Relaxed structures: I4/mcm Fe2B(101) on R3m GeTe(11-20)

3 cells of Fe2B(101) on 2 of GeTe(11-20), with [1-1-1] along [1-10-1]; the film is strained by +4.3% and −1.3% in the plane and −1.7% along its normal. The learned potential PET-MAD placed the film on the substrate, for up to three pairs of terminations. DFT then relaxed up to 6 Å on each side of the interface, with the rest of the substrate held and the rest of the film rigid, and the same atoms of each slab alone.

The strained slab of I4/mcm Fe2B(101) alone (21 B and 42 Fe atoms), relaxed in r2SCAN+rVV10:
63
Lattice="4.3195 0 0 0.562 12.0039 0 0 0 24" pbc="T T F"
Fe 4.166 1.642 6.951
Fe 2.913 5.644 6.951
Fe 1.661 9.645 6.951
B 2.017 1.19 7.299
B 0.765 5.191 7.299
B 3.832 9.192 7.299
Fe 1.966 3.278 7.406
Fe 0.714 7.279 7.406
Fe 3.781 11.281 7.406
Fe 4.118 3.761 8.468
Fe 2.866 7.762 8.468
Fe 1.613 11.763 8.468
B 1.015 1.915 8.741
B 4.082 5.916 8.741
B 2.829 9.917 8.741
Fe 3.173 1.42 9.075
Fe 1.92 5.421 9.075
Fe 0.667 9.422 9.075
Fe 1.942 3.288 10.118
Fe 0.689 7.29 10.118
Fe 3.756 11.291 10.118
B 4.101 2.806 10.417
B 2.848 6.807 10.417
B 1.596 10.809 10.417
Fe 0.96 0.927 10.647
Fe 4.027 4.929 10.647
Fe 2.774 8.93 10.647
Fe 3.089 1.434 11.726
Fe 1.836 5.436 11.726
Fe 0.584 9.437 11.726
B 2.989 3.584 12
B 1.737 7.585 12
B 4.804 11.586 12
Fe 0.849 3.055 12.265
Fe 3.916 7.057 12.265
Fe 2.663 11.058 12.265
Fe 0.924 0.929 13.332
Fe 3.991 4.93 13.332
Fe 2.739 8.931 13.332
B 3.103 0.4 13.598
B 1.85 4.402 13.598
B 0.598 8.403 13.598
Fe 3.004 2.537 13.863
Fe 1.752 6.538 13.863
Fe 0.499 10.54 13.863
Fe 0.81 3.083 14.93
Fe 3.877 7.085 14.93
Fe 2.624 11.086 14.93
B 1.964 1.218 15.195
B 0.711 5.22 15.195
B 3.778 9.221 15.195
Fe 4.142 0.69 15.46
Fe 2.89 4.691 15.46
Fe 1.637 8.693 15.46
Fe 2.965 2.565 16.528
Fe 1.713 6.566 16.528
Fe 4.78 10.567 16.528
B 0.824 2.037 16.793
B 3.891 6.038 16.793
B 2.639 10.039 16.793
Fe 1.978 0.172 17.058
Fe 0.726 4.173 17.058
Fe 3.793 8.174 17.058
